Relaxed structures from a DFT study of atomic H adsorbed on Ru(10-15) precovered with 5.9 C2H5 per nm²

They can include metastable forms and reference structures, such as a clean host or a free molecule. Learned potentials proposed many of the starting structures, and made any amorphous part.

A slab (C16H41Ru80), relaxed in rev-vdW-DF2 with the first 40 atoms held:
137
Lattice="12.5651 0 0 -1.1695 10.7792 0 0 0 25" pbc="T T F"
Ru 6.883 0.747 6
Ru 6.591 3.442 6
Ru 6.299 6.136 6
Ru 6.006 8.831 6
Ru 0.308 0.034 6.134
Ru 0.016 2.728 6.134
Ru -0.276 5.423 6.134
Ru -0.569 8.118 6.134
Ru 4.544 1.856 6.803
Ru 4.252 4.551 6.803
Ru 3.96 7.246 6.803
Ru 3.667 9.941 6.803
Ru 10.535 1.143 6.937
Ru 10.242 3.838 6.937
Ru 9.95 6.533 6.937
Ru 9.657 9.227 6.937
Ru 2.498 0.271 7.607
Ru 2.205 2.966 7.607
Ru 1.913 5.661 7.607
Ru 1.621 8.355 7.607
Ru 8.196 2.252 7.741
Ru 7.903 4.947 7.741
Ru 7.611 7.642 7.741
Ru 7.318 10.337 7.741
Ru 0.159 1.381 8.411
Ru -0.134 4.075 8.411
Ru -0.426 6.77 8.411
Ru -0.718 9.465 8.411
Ru 6.149 0.667 8.544
Ru 5.857 3.362 8.544
Ru 5.564 6.057 8.544
Ru 5.272 8.752 8.544
Ru 10.385 2.49 9.214
Ru 10.092 5.185 9.214
Ru 9.8 7.88 9.214
Ru 9.508 10.574 9.214
Ru 3.81 1.777 9.348
Ru 3.518 4.471 9.348
Ru 3.225 7.166 9.348
Ru 2.933 9.861 9.348
Ru 8.338 0.892 10.017
Ru 8.054 3.606 10.003
Ru 7.753 6.293 10.007
Ru 7.482 8.992 10.011
Ru 1.769 0.185 10.112
Ru 1.476 2.894 10.118
Ru 1.169 5.587 10.111
Ru 0.885 8.264 10.119
Ru 5.987 1.994 10.794
Ru 5.705 4.73 10.78
Ru 5.425 7.386 10.777
Ru 5.114 10.089 10.768
Ru 11.982 1.318 10.947
Ru 11.673 4.015 10.925
Ru 11.389 6.682 10.932
Ru 11.111 9.374 10.945
Ru 3.94 0.425 11.61
Ru 3.641 3.135 11.625
Ru 3.327 5.815 11.611
Ru 3.053 8.517 11.632
Ru 9.628 2.391 11.722
Ru 9.365 5.122 11.7
Ru 9.062 7.792 11.711
Ru 8.765 10.487 11.707
Ru 1.617 1.542 12.307
Ru 1.276 4.21 12.33
Ru 0.697 9.623 12.318
Ru 7.245 3.5 12.444
Ru 0.985 6.92 12.433
Ru 7.594 0.88 12.477
Ru 6.997 6.191 12.461
Ru 6.713 8.897 12.469
Ru 11.026 10.769 13.098
Ru 11.995 2.595 13.161
Ru 11.606 5.289 13.151
Ru 11.307 8.124 13.152
Ru 5.224 1.968 13.32
Ru 5 4.582 13.287
Ru 4.751 7.427 13.259
Ru 4.377 10.003 13.292
H 9.671 2.385 13.773
C 8.576 2.081 13.967
H 8.116 3.097 14.216
H 4.864 6.006 14.339
H 2.773 7.557 14.297
H 6.965 8.921 14.368
C 1.736 7.146 14.452
H 2.304 10.381 14.52
H 3.802 1.274 14.568
C 4.329 0.276 14.75
C 5.863 8.64 14.652
H 8.807 5.76 14.84
H 2.373 5.105 14.853
H 1.192 7.97 14.949
H 9.71 9.451 14.945
H 5.441 9.691 14.885
H 12.301 0.394 15.041
C 12.24 1.535 15.009
H 5.918 2.499 15.041
C 10.349 8.549 14.996
C 5.556 3.601 15.101
C 10.882 5.073 15.11
H 9.644 7.702 15.063
H 9.214 0.381 15.167
C 8.615 1.296 15.288
H 1.813 1.719 15.365
H 6.505 4.077 15.407
C 1.832 5.926 15.354
H 11.438 5.974 15.442
H 11.283 1.741 15.525
C 9.423 5.169 15.542
H 7.606 0.996 15.603
H 8.966 4.173 15.614
H 11.37 4.205 15.584
H 0.848 5.539 15.65
C 0.867 2.007 15.846
H 3.535 3.316 15.917
H 6.614 7.05 15.932
H 0.875 3.102 15.956
C 6.034 7.979 16.031
H 9.061 1.894 16.106
C 4.727 0.15 16.22
C 4.521 3.696 16.222
C 11.282 8.612 16.204
H -0.602 9.476 16.157
H 2.385 6.165 16.284
H -0.653 7.715 16.302
H 5.645 0.704 16.47
H 4.388 4.744 16.526
H 9.337 5.633 16.542
H 5.053 7.718 16.457
H 3.721 9.874 16.487
H 6.557 8.642 16.742
H 3.926 0.531 16.878
H 0.852 1.566 16.861
H 4.84 3.127 17.113
H 10.703 8.698 17.143

A slab (C16H41Ru80), relaxed in rev-vdW-DF2 with the first 40 atoms held:
137
Lattice="12.5651 0 0 -1.1695 10.7792 0 0 0 25" pbc="T T F"
Ru 6.883 0.747 6
Ru 6.591 3.442 6
Ru 6.299 6.136 6
Ru 6.006 8.831 6
Ru 0.308 0.034 6.134
Ru 0.016 2.728 6.134
Ru -0.276 5.423 6.134
Ru -0.569 8.118 6.134
Ru 4.544 1.856 6.803
Ru 4.252 4.551 6.803
Ru 3.96 7.246 6.803
Ru 3.667 9.941 6.803
Ru 10.535 1.143 6.937
Ru 10.242 3.838 6.937
Ru 9.95 6.533 6.937
Ru 9.657 9.227 6.937
Ru 2.498 0.271 7.607
Ru 2.205 2.966 7.607
Ru 1.913 5.661 7.607
Ru 1.621 8.355 7.607
Ru 8.196 2.252 7.741
Ru 7.903 4.947 7.741
Ru 7.611 7.642 7.741
Ru 7.318 10.337 7.741
Ru 0.159 1.381 8.411
Ru -0.134 4.075 8.411
Ru -0.426 6.77 8.411
Ru -0.718 9.465 8.411
Ru 6.149 0.667 8.544
Ru 5.857 3.362 8.544
Ru 5.564 6.057 8.544
Ru 5.272 8.752 8.544
Ru 10.385 2.49 9.214
Ru 10.092 5.185 9.214
Ru 9.8 7.88 9.214
Ru 9.508 10.574 9.214
Ru 3.81 1.777 9.348
Ru 3.518 4.471 9.348
Ru 3.225 7.166 9.348
Ru 2.933 9.861 9.348
Ru 8.334 0.899 10.026
Ru 8.054 3.606 10.005
Ru 7.756 6.293 10.013
Ru 7.466 8.993 10.015
Ru 1.769 0.189 10.115
Ru 1.471 2.886 10.121
Ru 1.171 5.572 10.091
Ru 0.899 8.257 10.116
Ru 5.99 1.998 10.792
Ru 5.705 4.73 10.777
Ru 5.428 7.394 10.761
Ru 5.111 10.084 10.779
Ru 11.675 4.014 10.916
Ru 11.409 6.687 10.945
Ru 11.979 1.297 10.966
Ru 11.088 9.385 10.955
Ru 3.944 0.425 11.607
Ru 3.637 3.139 11.623
Ru 3.326 5.823 11.619
Ru 3.069 8.511 11.637
Ru 9.628 2.392 11.724
Ru 9.364 5.124 11.699
Ru 9.045 7.795 11.714
Ru 8.748 10.486 11.699
Ru 1.608 1.544 12.31
Ru 1.268 4.21 12.331
Ru 0.717 9.626 12.29
Ru 7.249 3.504 12.448
Ru 0.984 6.929 12.406
Ru 6.712 8.914 12.443
Ru 7.586 0.871 12.499
Ru 6.966 6.229 12.467
Ru 11.603 5.282 13.137
Ru 11.994 2.606 13.176
Ru 11.333 8.081 13.152
Ru 11.06 10.736 13.163
Ru 5.219 1.981 13.318
Ru 5 4.592 13.276
Ru 4.73 7.409 13.277
Ru 4.365 9.992 13.334
H 9.675 2.362 13.774
C 8.572 2.097 13.979
H 8.144 3.131 14.217
H 4.826 6.001 14.346
H 9.633 10.059 14.413
H 3.752 1.365 14.473
C 0.944 7.52 14.481
H 9.209 8.42 14.482
H 2.31 10.475 14.525
H 1.452 8.497 14.591
C 10.111 9.04 14.645
C 4.316 0.396 14.745
H 8.594 5.114 14.732
H -0.105 7.713 14.871
H 0.184 0.511 14.991
C -0.17 1.6 15.017
C 10.753 4.935 15.041
H 5.116 9.608 15.032
H 5.854 2.563 15.081
C 5.558 3.679 15.11
C 5.097 8.446 15.083
H 9.127 0.391 15.221
H 2.664 6.402 15.183
H 7.278 8.453 15.206
C 8.594 1.348 15.322
H 1.879 2.27 15.333
H 10.796 3.855 15.27
H 1.156 5.503 15.331
H 6.519 4.121 15.425
C 9.379 5.484 15.415
C 1.596 6.507 15.427
H 9.338 6.578 15.357
H 11.435 1.567 15.566
H 7.574 1.118 15.662
H 11.544 5.414 15.656
H 4.23 8.219 15.731
H 3.478 3.629 15.821
C 6.41 8.14 15.809
C 0.91 2.294 15.852
H 0.66 3.351 16.03
H 6.513 7.059 15.992
H 9.091 1.945 16.11
C 10.581 8.998 16.099
C 4.63 0.39 16.241
C 4.486 3.883 16.182
H -1.023 9.514 16.25
H 9.098 5.188 16.445
H 10.715 7.958 16.436
H 5.575 0.895 16.492
H 4.463 4.938 16.492
H 1.508 6.826 16.484
H 3.531 10.139 16.62
H 3.829 0.892 16.81
H 1.033 1.808 16.839
H 6.47 8.663 16.782
H 9.843 9.466 16.776
H 4.684 3.274 17.082

A slab (C16H41Ru80), relaxed in rev-vdW-DF2 with the first 40 atoms held:
137
Lattice="12.5651 0 0 -1.1695 10.7792 0 0 0 25" pbc="T T F"
Ru 6.883 0.747 6
Ru 6.591 3.442 6
Ru 6.299 6.136 6
Ru 6.006 8.831 6
Ru 0.308 0.034 6.134
Ru 0.016 2.728 6.134
Ru -0.276 5.423 6.134
Ru -0.569 8.118 6.134
Ru 4.544 1.856 6.803
Ru 4.252 4.551 6.803
Ru 3.96 7.246 6.803
Ru 3.667 9.941 6.803
Ru 10.535 1.143 6.937
Ru 10.242 3.838 6.937
Ru 9.95 6.533 6.937
Ru 9.657 9.227 6.937
Ru 2.498 0.271 7.607
Ru 2.205 2.966 7.607
Ru 1.913 5.661 7.607
Ru 1.621 8.355 7.607
Ru 8.196 2.252 7.741
Ru 7.903 4.947 7.741
Ru 7.611 7.642 7.741
Ru 7.318 10.337 7.741
Ru 0.159 1.381 8.411
Ru -0.134 4.075 8.411
Ru -0.426 6.77 8.411
Ru -0.718 9.465 8.411
Ru 6.149 0.667 8.544
Ru 5.857 3.362 8.544
Ru 5.564 6.057 8.544
Ru 5.272 8.752 8.544
Ru 10.385 2.49 9.214
Ru 10.092 5.185 9.214
Ru 9.8 7.88 9.214
Ru 9.508 10.574 9.214
Ru 3.81 1.777 9.348
Ru 3.518 4.471 9.348
Ru 3.225 7.166 9.348
Ru 2.933 9.861 9.348
Ru 8.333 0.901 10.015
Ru 8.063 3.601 10.001
Ru 7.749 6.278 10.02
Ru 7.466 8.994 10.018
Ru 1.754 0.192 10.107
Ru 1.482 2.885 10.122
Ru 1.187 5.572 10.105
Ru 0.898 8.279 10.109
Ru 5.99 2.002 10.779
Ru 5.696 4.7 10.763
Ru 5.402 7.386 10.797
Ru 5.104 10.112 10.808
Ru 11.963 1.299 10.928
Ru 11.697 3.989 10.938
Ru 11.085 9.397 10.932
Ru 11.396 6.708 10.95
Ru 3.898 0.424 11.592
Ru 3.353 5.812 11.618
Ru 3.069 8.536 11.649
Ru 9.649 2.408 11.701
Ru 3.639 3.114 11.666
Ru 9.361 5.09 11.697
Ru 9.046 7.765 11.723
Ru 8.792 10.514 11.721
Ru 1.542 1.532 12.337
Ru 1.277 4.214 12.323
Ru 1.042 6.931 12.297
Ru 0.703 9.6 12.316
Ru 7.563 0.797 12.491
Ru 7.294 3.505 12.45
Ru 6.997 6.266 12.486
Ru 6.646 8.894 12.473
Ru 11.616 5.378 13.095
Ru 11.919 2.713 13.15
Ru 11.43 7.972 13.167
H 7.67 10.447 13.214
Ru 11.085 10.68 13.166
Ru 5.367 1.994 13.28
Ru 4.973 4.621 13.289
Ru 4.66 7.352 13.327
Ru 4.353 10.024 13.394
H 9.104 7.664 13.806
C 8.026 7.35 14.04
H 7.628 3.595 14.268
H 7.574 8.333 14.347
H 2.796 4.963 14.506
H 2.437 0.37 14.618
C 6.551 3.241 14.608
H 3.292 6.601 14.636
H 4.339 1.654 14.818
C 3.707 5.546 14.755
C 4.591 0.519 14.907
H 6.076 4.257 14.874
H 11.436 5.722 15.041
C 11.623 6.852 15.005
H 5.501 7.794 14.971
C 11.154 2.946 15.101
H 10.392 3.743 15.142
H 8.703 5.564 15.094
C 4.986 8.826 15.138
H 1.998 9.63 15.148
C 10.872 10.36 15.237
H 10.614 1.996 15.254
C 8.105 6.467 15.294
C 2.049 10.722 15.271
H 9.9 0.067 15.366
H 1.196 6.67 15.374
H 5.899 9.416 15.352
H 10.715 7.228 15.515
H 12.49 0.538 15.562
H 7.104 6.142 15.615
H -1.014 9.568 15.587
H 9.115 9.148 15.67
H 5.276 0.497 15.765
H 7.437 1.667 15.823
C 9.475 10.175 15.821
C 0.304 7.102 15.854
C 6.901 2.617 15.968
H 0.488 8.178 15.989
H 0.492 2.424 16.071
H 0.146 4.154 16.057
H 8.567 7.005 16.142
C -0.321 3.162 16.151
C 4.121 5.301 16.205
H 3.201 8.157 16.245
H 2.951 0.176 16.319
H 4.234 4.221 16.391
C 4.161 8.665 16.416
H 5.071 5.788 16.472
H 5.993 2.416 16.554
H 7.545 3.287 16.564
H 3.354 5.67 16.909
H 0.209 6.654 16.861
H 3.939 9.638 16.875
H 9.475 10.367 16.91
H 11.83 3.081 17.175
H 4.718 8.079 17.166

A slab (C16H40Ru80), relaxed in rev-vdW-DF2 with the first 40 atoms held:
136
Lattice="12.5651 0 0 -1.1695 10.7792 0 0 0 25" pbc="T T F"
Ru 6.883 0.747 6
Ru 6.591 3.442 6
Ru 6.299 6.136 6
Ru 6.006 8.831 6
Ru 0.308 0.034 6.134
Ru 0.016 2.728 6.134
Ru -0.276 5.423 6.134
Ru -0.569 8.118 6.134
Ru 4.544 1.856 6.803
Ru 4.252 4.551 6.803
Ru 3.96 7.246 6.803
Ru 3.667 9.941 6.803
Ru 10.535 1.143 6.937
Ru 10.242 3.838 6.937
Ru 9.95 6.533 6.937
Ru 9.657 9.227 6.937
Ru 2.498 0.271 7.607
Ru 2.205 2.966 7.607
Ru 1.913 5.661 7.607
Ru 1.621 8.355 7.607
Ru 8.196 2.252 7.741
Ru 7.903 4.947 7.741
Ru 7.611 7.642 7.741
Ru 7.318 10.337 7.741
Ru 0.159 1.381 8.411
Ru -0.134 4.075 8.411
Ru -0.426 6.77 8.411
Ru -0.718 9.465 8.411
Ru 6.149 0.667 8.544
Ru 5.857 3.362 8.544
Ru 5.564 6.057 8.544
Ru 5.272 8.752 8.544
Ru 10.385 2.49 9.214
Ru 10.092 5.185 9.214
Ru 9.8 7.88 9.214
Ru 9.508 10.574 9.214
Ru 3.81 1.777 9.348
Ru 3.518 4.471 9.348
Ru 3.225 7.166 9.348
Ru 2.933 9.861 9.348
Ru 8.334 0.896 10.023
Ru 8.054 3.605 10.004
Ru 7.757 6.294 9.999
Ru 7.48 8.995 10.015
Ru 1.77 0.187 10.118
Ru 1.476 2.887 10.124
Ru 1.17 5.572 10.088
Ru 0.9 8.255 10.119
Ru 5.989 1.997 10.797
Ru 5.701 4.73 10.787
Ru 5.427 7.391 10.784
Ru 5.11 10.092 10.775
Ru 11.675 4.014 10.915
Ru 11.405 6.686 10.943
Ru 11.978 1.299 10.966
Ru 11.089 9.385 10.956
Ru 3.936 0.429 11.612
Ru 3.645 3.14 11.627
Ru 3.314 5.82 11.62
Ru 9.63 2.394 11.718
Ru 9.364 5.128 11.7
Ru 9.061 7.791 11.704
Ru 3.063 8.52 11.651
Ru 8.758 10.496 11.693
Ru 1.605 1.546 12.311
Ru 1.27 4.216 12.328
Ru 0.716 9.617 12.296
Ru 0.971 6.936 12.404
Ru 7.585 0.893 12.493
Ru 7.242 3.507 12.451
Ru 6.989 6.197 12.457
Ru 6.704 8.901 12.473
Ru 11.615 5.283 13.139
Ru 11.993 2.609 13.178
Ru 4.766 7.384 13.231
Ru 11.305 8.081 13.151
Ru 11.048 10.742 13.161
Ru 5.231 1.974 13.319
Ru 5.007 4.664 13.254
Ru 4.367 10.018 13.314
H 9.67 2.382 13.776
C 8.57 2.109 13.983
H 8.133 3.14 14.219
H 6.935 8.927 14.395
C 0.972 7.621 14.45
H 1.382 8.649 14.525
H 9.652 10.049 14.459
H 3.84 1.336 14.582
H 9.188 8.414 14.551
C 5.836 8.621 14.637
H 2.281 10.465 14.585
C 10.106 9.02 14.679
C 4.339 0.32 14.778
H 8.673 4.994 14.865
H -0.065 7.701 14.889
H 5.4 9.658 14.908
H 0.151 0.504 15.006
C -0.169 1.603 15.021
H 2.842 6.684 15.036
H 5.812 2.628 15.103
C 5.52 3.741 15.088
C 10.846 4.965 15.08
H 9.145 0.415 15.231
C 8.598 1.365 15.327
H 1.909 2.181 15.321
H 10.946 3.898 15.345
H 1.432 5.664 15.337
H 9.349 6.545 15.337
H 6.461 4.196 15.441
C 1.787 6.705 15.369
C 9.46 5.462 15.478
H 11.441 1.604 15.579
H 3.386 3.782 15.61
H 11.638 5.502 15.646
H 7.581 1.129 15.669
C 0.941 2.274 15.835
H 6.552 6.964 15.857
H 0.746 3.349 15.972
C 5.955 7.879 15.98
H 9.089 1.969 16.113
C 4.368 3.981 16.065
C 10.623 8.974 16.117
C 4.746 0.229 16.249
H -0.974 9.484 16.237
H 4.366 5.027 16.404
H 1.76 7.056 16.419
H 4.961 7.586 16.353
H 10.761 7.933 16.45
H 5.676 0.772 16.476
H 9.245 5.233 16.54
H 3.727 9.958 16.545
H 1.039 1.819 16.839
H 6.435 8.507 16.752
H 9.91 9.446 16.818
H 3.957 0.641 16.904
H 4.451 3.34 16.963
